Relaxed crystal structures

PbNb2O6 (Pbcn), relaxed in r2SCAN:
{"group": "Pbcn", "cell": {"a": 15.726, "b": 5.954, "c": 5.264}, "sites": [["Pb", "4c", 0, 0.2241, 0.25], ["Nb", "8d", 0.17, 0.3173, 0.7058], ["O", "8d", 0.0938, 0.109, 0.6128], ["O", "8d", 0.1099, 0.4333, 0.9961], ["O", "8d", 0.2443, 0.3552, 0.3831]]}

BaNb2O6 (Pbcn), relaxed in r2SCAN:
{"group": "Pbcn", "cell": {"a": 15.934, "b": 6.245, "c": 5.327}, "sites": [["Ba", "4c", 0, 0.2342, 0.25], ["Nb", "8d", 0.1713, 0.3197, 0.7153], ["O", "8d", 0.0962, 0.1193, 0.6421], ["O", "8d", 0.1121, 0.4516, 0.9926], ["O", "8d", 0.2463, 0.3393, 0.4038]]}

HgNb2O6 (Pbcn), relaxed in r2SCAN:
{"group": "Pbcn", "cell": {"a": 4.85, "b": 5.633, "c": 16.982}, "sites": [["Hg", "4c", 0, 0.1339, 0.25], ["Nb", "8d", 0.0069, 0.6719, 0.0812], ["O", "8d", 0.1835, 0.633, 0.1766], ["O", "8d", 0.7767, 0.92, 0.1113], ["O", "8d", 0.199, 0.3584, 0.0293]]}

PbNb2O6 (Pbcn), relaxed in r2SCAN:
{"group": "Pbcn", "cell": {"a": 5.017, "b": 5.635, "c": 17.454}, "sites": [["Pb", "4c", 0, 0.9738, 0.25], ["Nb", "8d", 0.0074, 0.6818, 0.0769], ["O", "8d", 0.1325, 0.6337, 0.1744], ["O", "8d", 0.8011, 0.9418, 0.1047], ["O", "8d", 0.1896, 0.3578, 0.0321]]}

SnNb2O6 (Pbcn), relaxed in r2SCAN:
{"group": "Pbcn", "cell": {"a": 15.625, "b": 5.813, "c": 5.249}, "sites": [["Sn", "4c", 0, 0.2077, 0.25], ["Nb", "8d", 0.1687, 0.317, 0.7035], ["O", "8d", 0.0895, 0.1049, 0.6048], ["O", "8d", 0.1103, 0.4245, -0.0003], ["O", "8d", 0.2439, 0.3593, 0.3764]]}

PbNb2O6 (Pbcn), relaxed in PBEsol:
{"group": "Pbcn", "cell": {"a": 15.665, "b": 5.909, "c": 5.246}, "sites": [["Pb", "4c", 0, 0.2246, 0.25], ["Nb", "8d", 0.17, 0.318, 0.7021], ["O", "8d", 0.0937, 0.107, 0.6093], ["O", "8d", 0.1092, 0.4331, 0.9934], ["O", "8d", 0.2438, 0.3565, 0.3788]]}
